Relaxed structures from a DFT study of these cases:
- bis(cyclopentadienyl)dihydridomolybdenum adsorbed on a full inhibitor layer of acetic acid (bound by AcOH → C2H3O2* + ½ H2; 5.6 per nm²) on bare TiN(100)
- the reaction [C2H3O2]* + MoCp2H2 → H* + [C2H3O2]MoH(C5H5)2* (MoCp2H2 = bis(cyclopentadienyl)dihydridomolybdenum) at a full inhibitor layer of acetic acid (bound by AcOH → C2H3O2* + ½ H2; 5.6 per nm²) on bare TiN(100)
- the reaction MoCp2H2 → MoH2(C5H5)* + C5H5* (MoCp2H2 = bis(cyclopentadienyl)dihydridomolybdenum) at a full inhibitor layer of acetic acid (bound by AcOH → C2H3O2* + ½ H2; 5.6 per nm²) on bare TiN(100)
- bis(cyclopentadienyl)dihydridomolybdenum adsorbed on a full inhibitor layer of acetic acid (bound by AcOH → C2H3O2* + ½ H2; 5.6 per nm²), less one molecule per cell, on bare TiN(100)
- the reaction [C2H3O2]* + MoCp2H2 → H* + [C2H3O2]MoH(C5H5)2* (MoCp2H2 = bis(cyclopentadienyl)dihydridomolybdenum) at a full inhibitor layer of acetic acid (bound by AcOH → C2H3O2* + ½ H2; 5.6 per nm²), less one molecule per cell, on bare TiN(100)

They can include metastable forms and reference structures, such as a clean host or a free molecule. Learned potentials proposed many of the starting structures, and made any amorphous part.

A slab (C30H42MoN80O20Ti80), relaxed in r2SCAN+rVV10 with the first 80 atoms held:
253
Lattice="13.3585 0 0 0 13.3585 0 0 0 30" pbc="T T F"
N 0 0 6
N 6.679 0 6
Ti 4.676 0.668 6
Ti 11.355 0.668 6
N 2.672 1.336 6
N 9.351 1.336 6
Ti 0.668 2.004 6
Ti 7.347 2.004 6
N 5.343 2.672 6
N 12.023 2.672 6
Ti 3.34 3.34 6
Ti 10.019 3.34 6
N 1.336 4.008 6
N 8.015 4.008 6
Ti 6.011 4.676 6
Ti 12.691 4.676 6
N 4.008 5.343 6
N 10.687 5.343 6
Ti 2.004 6.011 6
Ti 8.683 6.011 6
N 0 6.679 6
N 6.679 6.679 6
Ti 4.676 7.347 6
Ti 11.355 7.347 6
N 2.672 8.015 6
N 9.351 8.015 6
Ti 0.668 8.683 6
Ti 7.347 8.683 6
N 5.343 9.351 6
N 12.023 9.351 6
Ti 3.34 10.019 6
Ti 10.019 10.019 6
N 1.336 10.687 6
N 8.015 10.687 6
Ti 6.011 11.355 6
Ti 12.691 11.355 6
N 4.008 12.023 6
N 10.687 12.023 6
Ti 2.004 12.691 6
Ti 8.683 12.691 6
Ti 0 0 8.112
Ti 6.679 0 8.112
N 4.676 0.668 8.112
N 11.355 0.668 8.112
Ti 2.672 1.336 8.112
Ti 9.351 1.336 8.112
N 0.668 2.004 8.112
N 7.347 2.004 8.112
Ti 5.343 2.672 8.112
Ti 12.023 2.672 8.112
N 3.34 3.34 8.112
N 10.019 3.34 8.112
Ti 1.336 4.008 8.112
Ti 8.015 4.008 8.112
N 6.011 4.676 8.112
N 12.691 4.676 8.112
Ti 4.008 5.343 8.112
Ti 10.687 5.343 8.112
N 2.004 6.011 8.112
N 8.683 6.011 8.112
Ti 0 6.679 8.112
Ti 6.679 6.679 8.112
N 4.676 7.347 8.112
N 11.355 7.347 8.112
Ti 2.672 8.015 8.112
Ti 9.351 8.015 8.112
N 0.668 8.683 8.112
N 7.347 8.683 8.112
Ti 5.343 9.351 8.112
Ti 12.023 9.351 8.112
N 3.34 10.019 8.112
N 10.019 10.019 8.112
Ti 1.336 10.687 8.112
Ti 8.015 10.687 8.112
N 6.011 11.355 8.112
N 12.691 11.355 8.112
Ti 4.008 12.023 8.112
Ti 10.687 12.023 8.112
N 2.004 12.691 8.112
N 8.683 12.691 8.112
Ti 4.679 0.673 10.221
Ti 11.355 0.664 10.229
Ti 0.658 2.01 10.228
Ti 7.358 1.994 10.22
N 5.348 2.672 10.25
Ti 3.338 3.345 10.224
Ti 10.026 3.341 10.229
N 8.017 4.003 10.249
Ti 6.011 4.676 10.207
N 4.005 5.348 10.249
Ti 1.996 6.009 10.229
Ti 8.684 6.006 10.225
Ti 11.364 7.342 10.23
Ti 4.666 7.357 10.219
Ti 0.667 8.687 10.229
Ti 7.345 8.677 10.223
Ti 3.341 10.026 10.229
Ti 10.012 10.008 10.222
Ti 6.012 11.355 10.216
Ti 12.69 11.355 10.218
Ti 2.01 12.701 10.219
Ti 8.682 12.684 10.231
N 0.001 0.001 10.254
N 2.67 1.344 10.252
N 9.356 1.331 10.256
N 12.02 2.673 10.267
N 1.333 4.007 10.267
Ti 12.692 4.677 10.254
N 10.69 5.344 10.265
N 0.003 6.679 10.27
N 6.675 6.679 10.252
N 2.667 8.02 10.255
N 9.352 8.006 10.256
N 5.343 9.353 10.254
N 12.02 9.35 10.256
N 1.339 10.693 10.254
N 8.014 10.683 10.254
N 4.009 12.027 10.253
N 10.683 12.017 10.254
N 6.681 13.356 10.255
N 6.011 4.676 12.237
N 6.012 11.355 12.246
N 12.69 11.355 12.248
N 11.366 0.632 12.298
N 4.671 0.703 12.28
N 0.644 1.992 12.299
N 7.363 1.975 12.285
N 3.373 3.356 12.287
N 10.005 3.359 12.289
Ti 8.015 4.005 12.349
N 2.016 5.992 12.294
N 8.649 5.993 12.289
N 4.659 7.376 12.286
N 11.377 7.359 12.3
N 7.352 8.647 12.283
N 0.657 8.722 12.29
N 9.989 9.993 12.286
N 2.033 12.715 12.283
Ti 9.354 1.315 12.367
Ti 2.679 1.35 12.357
Ti 5.361 2.682 12.352
Ti 12.008 2.668 12.393
Ti 1.331 3.995 12.387
N 12.693 4.677 12.401
Ti 4.006 5.345 12.35
Ti 10.695 5.353 12.382
Ti 0.018 6.682 12.397
Ti 6.659 6.669 12.357
Ti 2.676 8.033 12.362
Ti 9.342 7.994 12.365
Ti 5.342 9.36 12.364
Ti 12.02 9.359 12.364
N 3.344 10.034 12.353
Ti 1.341 10.706 12.362
Ti 8.01 10.672 12.362
Ti 4.014 12.038 12.36
Ti 10.682 12.007 12.362
N 8.679 12.678 12.358
Ti 0 13.353 12.362
Ti 6.682 13.351 12.365
O 9.657 1.465 14.374
O 2.614 1.672 14.37
O 11.669 2.468 14.402
O 5.711 2.814 14.39
O 1.621 3.687 14.41
O 7.72 3.822 14.366
O 4.289 5.535 14.361
O 10.413 5.636 14.4
O 6.296 6.545 14.402
O 0.331 6.968 14.41
O 9.406 7.646 14.391
O 2.351 7.95 14.361
O 5.693 9.485 14.385
O 11.807 9.657 14.388
O 7.723 10.451 14.378
O 1.216 11.051 14.385
O 10.791 11.662 14.381
O 4.3 12.252 14.376
O 0.2 13.056 14.376
O 6.327 13.224 14.385
C 2.283 2.752 14.946
C 6.769 3.226 14.948
C 5.226 6.148 14.949
C 9.744 6.557 14.945
C 1.269 7.637 14.938
C 10.669 1.939 14.968
C 6.744 9.897 14.955
C 11.196 10.611 14.953
C 0.788 12.096 14.953
C 5.281 12.8 14.955
H 3.858 3.16 16.229
H 0.261 4.582 16.186
C 2.792 2.94 16.341
H 8.164 6.191 16.255
C 9.245 6.33 16.343
C 1.079 8.114 16.341
C 6.938 2.947 16.414
C 5.008 6.466 16.401
H 4.511 7.441 16.425
H 0.117 8.628 16.392
C 6.856 9.686 16.438
C 10.893 10.458 16.416
C 1.029 12.235 16.428
C 5.182 12.984 16.442
H 7.34 1.932 16.489
C 10.679 1.875 16.466
H 10.065 9.748 16.492
H 1.946 12.821 16.541
H 4.738 0.61 16.615
H 7.353 8.722 16.583
H 1.886 8.788 16.622
H 9.856 1.267 16.831
H 11.635 1.474 16.801
H 9.696 5.447 16.785
H 2.701 2.016 16.912
H 10.604 2.89 16.864
H 5.984 2.972 16.938
H 7.651 3.636 16.861
H 2.313 3.766 16.86
H 4.343 5.737 16.862
H 5.95 6.546 16.941
H 5.873 9.641 16.901
H 11.747 10.036 16.945
H 7.472 10.461 16.89
H 1.178 11.264 16.895
H 10.592 11.407 16.852
H 4.531 12.229 16.88
H 0.214 12.784 16.899
H 6.169 12.968 16.901
H 9.423 7.21 16.964
H 1.044 7.259 17.022
C 13.102 4.541 17.133
H 12.036 6.486 17.157
C 12.269 5.559 17.656
H 0.336 2.56 17.943
H 1.728 5.527 17.955
C 13.133 3.472 18.061
C 11.754 5.094 18.912
C 12.296 3.792 19.17
Mo 0.601 5.322 19.186
H 3.055 7.15 19.187
H 0.648 8.336 19.227
H 1.647 4.017 19.375
H 11.054 5.622 19.54
C 2.228 6.877 19.824
C 0.945 7.487 19.821
H 12.066 3.146 20.002
C 2.228 5.829 20.775
C 0.151 6.802 20.798
H 3.057 5.174 20.987
H 12.495 7.05 21.066
C 0.945 5.766 21.388
H 0.656 5.103 22.187

A slab (C30H42MoN80O20Ti80), relaxed in r2SCAN+rVV10 with the first 80 atoms held:
253
Lattice="13.3585 0 0 0 13.3585 0 0 0 30" pbc="T T F"
N 0 0 6
N 6.679 0 6
Ti 4.676 0.668 6
Ti 11.355 0.668 6
N 2.672 1.336 6
N 9.351 1.336 6
Ti 0.668 2.004 6
Ti 7.347 2.004 6
N 5.343 2.672 6
N 12.023 2.672 6
Ti 3.34 3.34 6
Ti 10.019 3.34 6
N 1.336 4.008 6
N 8.015 4.008 6
Ti 6.011 4.676 6
Ti 12.691 4.676 6
N 4.008 5.343 6
N 10.687 5.343 6
Ti 2.004 6.011 6
Ti 8.683 6.011 6
N 0 6.679 6
N 6.679 6.679 6
Ti 4.676 7.347 6
Ti 11.355 7.347 6
N 2.672 8.015 6
N 9.351 8.015 6
Ti 0.668 8.683 6
Ti 7.347 8.683 6
N 5.343 9.351 6
N 12.023 9.351 6
Ti 3.34 10.019 6
Ti 10.019 10.019 6
N 1.336 10.687 6
N 8.015 10.687 6
Ti 6.011 11.355 6
Ti 12.691 11.355 6
N 4.008 12.023 6
N 10.687 12.023 6
Ti 2.004 12.691 6
Ti 8.683 12.691 6
Ti 0 0 8.112
Ti 6.679 0 8.112
N 4.676 0.668 8.112
N 11.355 0.668 8.112
Ti 2.672 1.336 8.112
Ti 9.351 1.336 8.112
N 0.668 2.004 8.112
N 7.347 2.004 8.112
Ti 5.343 2.672 8.112
Ti 12.023 2.672 8.112
N 3.34 3.34 8.112
N 10.019 3.34 8.112
Ti 1.336 4.008 8.112
Ti 8.015 4.008 8.112
N 6.011 4.676 8.112
N 12.691 4.676 8.112
Ti 4.008 5.343 8.112
Ti 10.687 5.343 8.112
N 2.004 6.011 8.112
N 8.683 6.011 8.112
Ti 0 6.679 8.112
Ti 6.679 6.679 8.112
N 4.676 7.347 8.112
N 11.355 7.347 8.112
Ti 2.672 8.015 8.112
Ti 9.351 8.015 8.112
N 0.668 8.683 8.112
N 7.347 8.683 8.112
Ti 5.343 9.351 8.112
Ti 12.023 9.351 8.112
N 3.34 10.019 8.112
N 10.019 10.019 8.112
Ti 1.336 10.687 8.112
Ti 8.015 10.687 8.112
N 6.011 11.355 8.112
N 12.691 11.355 8.112
Ti 4.008 12.023 8.112
Ti 10.687 12.023 8.112
N 2.004 12.691 8.112
N 8.683 12.691 8.112
Ti 4.679 0.673 10.221
Ti 11.355 0.664 10.229
Ti 0.658 2.01 10.228
Ti 7.358 1.994 10.22
N 5.348 2.672 10.25
Ti 3.338 3.345 10.223
Ti 10.026 3.341 10.229
N 8.017 4.003 10.249
Ti 6.011 4.676 10.207
N 4.005 5.348 10.249
Ti 1.996 6.009 10.23
Ti 8.684 6.006 10.225
Ti 11.364 7.342 10.23
Ti 4.666 7.357 10.22
Ti 0.667 8.687 10.23
Ti 7.345 8.677 10.224
Ti 3.341 10.026 10.23
Ti 10.012 10.008 10.222
Ti 6.012 11.354 10.216
Ti 12.69 11.354 10.218
Ti 2.01 12.7 10.219
Ti 8.683 12.684 10.232
N 0.001 0.001 10.254
N 2.671 1.344 10.251
N 9.356 1.331 10.256
N 12.02 2.673 10.267
N 1.333 4.007 10.267
Ti 12.692 4.676 10.255
N 10.69 5.344 10.265
N 0.003 6.679 10.271
N 6.675 6.679 10.252
N 2.667 8.02 10.255
N 9.352 8.006 10.256
N 5.343 9.353 10.255
N 12.021 9.35 10.256
N 1.339 10.693 10.255
N 8.014 10.683 10.254
N 4.01 12.026 10.253
N 10.684 12.017 10.255
N 6.681 13.356 10.255
N 6.011 4.675 12.237
N 6.012 11.355 12.247
N 12.69 11.355 12.249
N 11.366 0.633 12.298
N 4.671 0.702 12.28
N 0.644 1.992 12.298
N 7.363 1.975 12.286
N 3.373 3.356 12.287
N 10.005 3.359 12.29
Ti 8.014 4.004 12.35
N 2.017 5.992 12.295
N 8.65 5.993 12.29
N 4.659 7.376 12.287
N 11.377 7.359 12.301
N 7.352 8.647 12.284
N 0.657 8.722 12.291
N 9.99 9.993 12.286
N 2.033 12.715 12.283
Ti 2.679 1.349 12.357
Ti 9.354 1.316 12.368
Ti 5.359 2.681 12.352
Ti 12.009 2.668 12.393
Ti 1.333 3.996 12.387
N 12.693 4.677 12.401
Ti 4.007 5.346 12.351
Ti 10.693 5.353 12.383
Ti 0.017 6.681 12.399
Ti 6.66 6.669 12.358
Ti 2.674 8.032 12.365
Ti 9.343 7.995 12.366
Ti 5.341 9.359 12.365
Ti 12.02 9.359 12.365
N 3.344 10.034 12.354
Ti 1.341 10.707 12.363
Ti 8.01 10.672 12.363
Ti 4.014 12.037 12.362
Ti 10.682 12.007 12.363
N 8.68 12.678 12.359
Ti 0 13.353 12.362
Ti 6.682 13.352 12.365
O 9.659 1.467 14.377
O 2.614 1.669 14.366
O 11.671 2.468 14.403
O 5.709 2.813 14.391
O 1.622 3.685 14.411
O 7.718 3.821 14.367
O 4.292 5.534 14.361
O 10.418 5.638 14.401
O 6.3 6.542 14.402
O 0.33 6.966 14.413
O 9.41 7.648 14.392
O 2.349 7.949 14.365
O 5.694 9.484 14.386
O 11.807 9.657 14.39
O 7.723 10.45 14.38
O 1.214 11.051 14.386
O 10.795 11.664 14.381
O 4.302 12.253 14.377
O 0.201 13.057 14.377
O 6.328 13.225 14.386
C 2.283 2.748 14.945
C 6.767 3.226 14.949
C 9.76 6.565 14.95
C 1.27 7.629 14.944
C 10.671 1.939 14.97
C 5.233 6.139 14.95
C 6.743 9.897 14.956
C 11.201 10.614 14.954
C 0.786 12.096 14.954
C 5.284 12.8 14.956
H 3.868 3.063 16.246
H 0.258 4.634 16.232
C 2.787 2.928 16.343
H 8.208 6.201 16.296
C 6.938 2.949 16.415
C 5.026 6.437 16.408
C 9.289 6.353 16.359
H 4.508 7.401 16.449
C 1.091 8.087 16.356
H 0.102 8.54 16.443
C 6.855 9.689 16.44
C 10.899 10.471 16.418
C 1.026 12.228 16.43
C 5.183 12.981 16.444
C 10.689 1.871 16.467
H 7.394 1.957 16.487
H 9.991 9.865 16.489
H 1.992 12.729 16.546
H 4.657 0.565 16.619
H 7.385 8.744 16.589
H 1.865 8.805 16.618
H 9.839 1.304 16.838
H 11.625 1.413 16.79
H 2.359 3.793 16.838
H 9.759 5.481 16.806
H 2.618 2.024 16.929
H 5.982 2.924 16.933
H 10.675 2.885 16.871
H 7.614 3.671 16.869
H 4.382 5.689 16.868
H 5.972 6.531 16.938
H 5.872 9.612 16.898
H 11.701 9.944 16.933
H 7.441 10.486 16.894
H 1.088 11.25 16.904
H 10.708 11.441 16.872
H 4.598 12.176 16.887
H 0.258 12.846 16.893
H 6.17 13.045 16.896
H 1.13 7.227 17.033
H 9.471 7.243 16.964
C 13.117 4.571 17.188
H 12.077 6.529 17.3
C 12.308 5.583 17.762
H 0.34 2.558 17.923
H 1.77 5.516 17.988
C 13.153 3.473 18.082
C 11.815 5.085 19.013
C 12.344 3.769 19.218
Mo 0.671 5.277 19.239
H 3.154 7.059 19.247
H 1.71 3.958 19.35
H 0.771 8.285 19.375
H 11.14 5.604 19.675
C 2.337 6.781 19.893
C 1.066 7.414 19.937
H 12.129 3.104 20.038
C 2.338 5.703 20.809
C 0.281 6.711 20.908
H 3.159 5.026 20.98
H 12.636 6.967 21.207
C 1.068 5.643 21.448
H 0.781 4.958 22.228

A slab (C20H30N80O20Ti80), relaxed in r2SCAN+rVV10 with the first 80 atoms held:
230
Lattice="13.3585 0 0 0 13.3585 0 0 0 25" pbc="T T F"
N 0 0 6
N 6.679 0 6
Ti 4.676 0.668 6
Ti 11.355 0.668 6
N 2.672 1.336 6
N 9.351 1.336 6
Ti 0.668 2.004 6
Ti 7.347 2.004 6
N 5.343 2.672 6
N 12.023 2.672 6
Ti 3.34 3.34 6
Ti 10.019 3.34 6
N 1.336 4.008 6
N 8.015 4.008 6
Ti 6.011 4.676 6
Ti 12.691 4.676 6
N 4.008 5.343 6
N 10.687 5.343 6
Ti 2.004 6.011 6
Ti 8.683 6.011 6
N 0 6.679 6
N 6.679 6.679 6
Ti 4.676 7.347 6
Ti 11.355 7.347 6
N 2.672 8.015 6
N 9.351 8.015 6
Ti 0.668 8.683 6
Ti 7.347 8.683 6
N 5.343 9.351 6
N 12.023 9.351 6
Ti 3.34 10.019 6
Ti 10.019 10.019 6
N 1.336 10.687 6
N 8.015 10.687 6
Ti 6.011 11.355 6
Ti 12.691 11.355 6
N 4.008 12.023 6
N 10.687 12.023 6
Ti 2.004 12.691 6
Ti 8.683 12.691 6
Ti 0 0 8.112
Ti 6.679 0 8.112
N 4.676 0.668 8.112
N 11.355 0.668 8.112
Ti 2.672 1.336 8.112
Ti 9.351 1.336 8.112
N 0.668 2.004 8.112
N 7.347 2.004 8.112
Ti 5.343 2.672 8.112
Ti 12.023 2.672 8.112
N 3.34 3.34 8.112
N 10.019 3.34 8.112
Ti 1.336 4.008 8.112
Ti 8.015 4.008 8.112
N 6.011 4.676 8.112
N 12.691 4.676 8.112
Ti 4.008 5.343 8.112
Ti 10.687 5.343 8.112
N 2.004 6.011 8.112
N 8.683 6.011 8.112
Ti 0 6.679 8.112
Ti 6.679 6.679 8.112
N 4.676 7.347 8.112
N 11.355 7.347 8.112
Ti 2.672 8.015 8.112
Ti 9.351 8.015 8.112
N 0.668 8.683 8.112
N 7.347 8.683 8.112
Ti 5.343 9.351 8.112
Ti 12.023 9.351 8.112
N 3.34 10.019 8.112
N 10.019 10.019 8.112
Ti 1.336 10.687 8.112
Ti 8.015 10.687 8.112
N 6.011 11.355 8.112
N 12.691 11.355 8.112
Ti 4.008 12.023 8.112
Ti 10.687 12.023 8.112
N 2.004 12.691 8.112
N 8.683 12.691 8.112
Ti 4.677 0.674 10.224
Ti 11.355 0.663 10.229
Ti 0.661 2.007 10.226
Ti 7.357 1.994 10.223
N 5.348 2.672 10.25
Ti 3.34 3.345 10.223
Ti 10.023 3.339 10.228
Ti 6.011 4.675 10.209
Ti 12.69 4.676 10.242
Ti 2 6.011 10.228
Ti 8.683 6.005 10.223
Ti 11.362 7.344 10.226
Ti 4.665 7.357 10.223
Ti 0.668 8.688 10.229
Ti 7.346 8.677 10.224
Ti 3.341 10.024 10.235
Ti 10.012 10.01 10.222
Ti 6.011 11.354 10.217
Ti 12.691 11.355 10.218
Ti 2.011 12.7 10.221
Ti 8.683 12.685 10.235
N 0.002 0 10.254
N 2.671 1.344 10.255
N 9.356 1.331 10.26
N 12.021 2.671 10.262
N 1.334 4.008 10.26
N 8.016 4.002 10.251
N 4.006 5.348 10.251
N 10.689 5.343 10.261
N 0.002 6.68 10.262
N 6.675 6.679 10.251
N 2.667 8.02 10.26
N 9.351 8.007 10.255
N 5.342 9.353 10.256
N 12.021 9.35 10.254
N 1.34 10.692 10.255
N 8.014 10.683 10.254
N 4.009 12.026 10.254
N 10.684 12.017 10.255
N 6.68 13.356 10.257
N 6.011 4.675 12.238
N 6.011 11.354 12.247
N 12.691 11.355 12.248
N 11.368 0.632 12.297
N 4.668 0.705 12.289
N 0.645 1.991 12.292
N 7.365 1.973 12.287
N 3.37 3.358 12.296
N 10.006 3.36 12.295
N 2.016 5.991 12.297
N 8.652 5.993 12.296
N 4.658 7.377 12.288
N 11.377 7.359 12.292
N 7.354 8.646 12.288
N 0.656 8.719 12.296
N 9.99 9.994 12.284
N 2.032 12.715 12.284
Ti 9.359 1.318 12.376
Ti 2.681 1.36 12.366
Ti 5.355 2.68 12.355
Ti 12.014 2.671 12.378
Ti 1.337 4.004 12.376
Ti 8.012 4.003 12.354
N 12.69 4.676 12.372
Ti 4.01 5.348 12.355
Ti 10.686 5.348 12.377
Ti 0.009 6.679 12.38
Ti 6.667 6.671 12.356
Ti 2.663 8.032 12.375
Ti 9.342 7.991 12.364
Ti 5.339 9.358 12.368
Ti 12.022 9.36 12.361
N 3.342 10.03 12.365
Ti 1.342 10.703 12.364
Ti 8.011 10.671 12.362
Ti 4.011 12.039 12.363
Ti 10.68 12.006 12.364
N 8.682 12.679 12.364
Ti 0.001 13.349 12.362
Ti 6.683 13.352 12.367
O 9.692 1.472 14.393
O 2.527 1.672 14.396
O 11.708 2.468 14.389
O 5.695 2.809 14.38
O 1.506 3.676 14.386
O 7.708 3.811 14.371
O 4.313 5.538 14.371
O 10.512 5.672 14.385
O 6.324 6.541 14.382
O 0.313 6.887 14.389
O 9.492 7.677 14.396
O 2.328 7.885 14.395
O 5.697 9.487 14.389
O 11.822 9.656 14.385
O 7.727 10.453 14.378
O 1.217 11.048 14.382
O 10.807 11.662 14.383
O 4.3 12.256 14.381
O 0.202 13.054 14.386
O 6.33 13.222 14.388
C 6.741 3.236 14.948
C 5.277 6.115 14.949
C 10.719 1.933 14.968
C 1.985 2.662 14.968
C 10.025 6.682 14.968
C 1.298 7.429 14.968
C 6.747 9.901 14.957
C 11.232 10.62 14.956
C 0.796 12.091 14.955
C 5.283 12.803 14.958
C 6.861 3.009 16.427
C 5.152 6.346 16.427
C 6.856 9.696 16.441
C 10.987 10.493 16.431
C 1.055 12.221 16.427
C 5.184 12.996 16.444
C 10.8 1.8 16.461
C 1.852 2.614 16.462
C 10.134 6.713 16.465
C 1.205 7.568 16.46
H 1.939 12.856 16.536
H 4.735 0.621 16.608
H 7.231 1.989 16.56
H 4.762 7.359 16.554
H 7.272 8.696 16.593
H 10.118 9.84 16.552
H 11.371 0.89 16.671
H 0.897 2.131 16.685
H 11.117 7.126 16.71
H 0.463 8.343 16.669
H 9.81 1.697 16.898
H 2.65 2.021 16.905
H 11.336 2.646 16.887
H 5.887 3.082 16.909
H 1.833 3.62 16.876
H 7.574 3.701 16.869
H 4.451 5.643 16.871
H 10.08 5.704 16.869
H 6.126 6.293 16.911
H 0.844 6.636 16.896
H 9.369 7.353 16.9
H 2.16 7.859 16.888
H 5.874 9.732 16.909
H 11.835 10.019 16.924
H 7.531 10.427 16.882
H 1.263 11.251 16.873
H 10.762 11.461 16.874
H 4.539 12.241 16.888
H 0.222 12.716 16.925
H 6.172 12.99 16.9
